Relaxed structures: Fm-3m BaS(100) on Fm-3m SnTe(100)

1 cell of BaS(100) on 1 of SnTe(100), with [01-1] along [011]; the film is strained by −0.8% and −0.8% in the plane and +0.5% along its normal. The learned potential PET-MAD placed the film on the substrate, for up to three pairs of terminations. DFT then relaxed up to 6 Å on each side of the interface, with the rest of the substrate held and the rest of the film rigid, and the same atoms of each slab alone.

The interface (6 Ba, 6 S, 7 Sn and 7 Te atoms), relaxed in r2SCAN+rVV10:
26
Lattice="4.4811 0 0 0 4.4811 0 0 0 51.84" pbc="T T F"
Te 2.231 2.232 6.806
Sn 0 0.02 6.911
Sn 2.232 2.244 9.828
Te 4.465 4.472 9.894
Sn 0 0 13.128
Te 2.24 2.24 13.128
Te 0 0 16.296
Sn 2.24 2.24 16.296
Sn 0 0 19.465
Te 2.24 2.24 19.465
Sn 2.236 2.25 22.593
Te 0.003 4.471 22.67
Te 2.246 2.224 25.698
Sn 4.414 0.051 25.876
S 4.354 0.096 29.048
Ba 2.113 2.336 29.088
Ba 4.355 0.094 32.261
S 2.115 2.335 32.277
S 4.356 0.092 35.472
Ba 2.116 2.333 35.472
Ba 4.356 0.092 38.683
S 2.116 2.333 38.683
S 4.358 0.099 41.907
Ba 2.119 2.337 41.898
S 2.119 2.335 45.041
Ba 4.36 0.093 45.051

The strained slab of Fm-3m BaS(100) alone (6 Ba and 6 S atoms), relaxed in r2SCAN+rVV10:
12
Lattice="4.4811 0 0 0 4.4811 0 0 0 30.24" pbc="T T F"
Ba 2.12 2.325 7.145
S 4.36 0.089 7.155
Ba 4.361 0.091 10.297
S 2.121 2.334 10.292
S 4.358 0.088 13.516
Ba 2.117 2.329 13.516
Ba 4.358 0.088 16.727
S 2.117 2.329 16.727
Ba 2.121 2.333 19.942
S 4.36 0.094 19.951
Ba 4.362 0.089 23.095
S 2.12 2.331 23.085
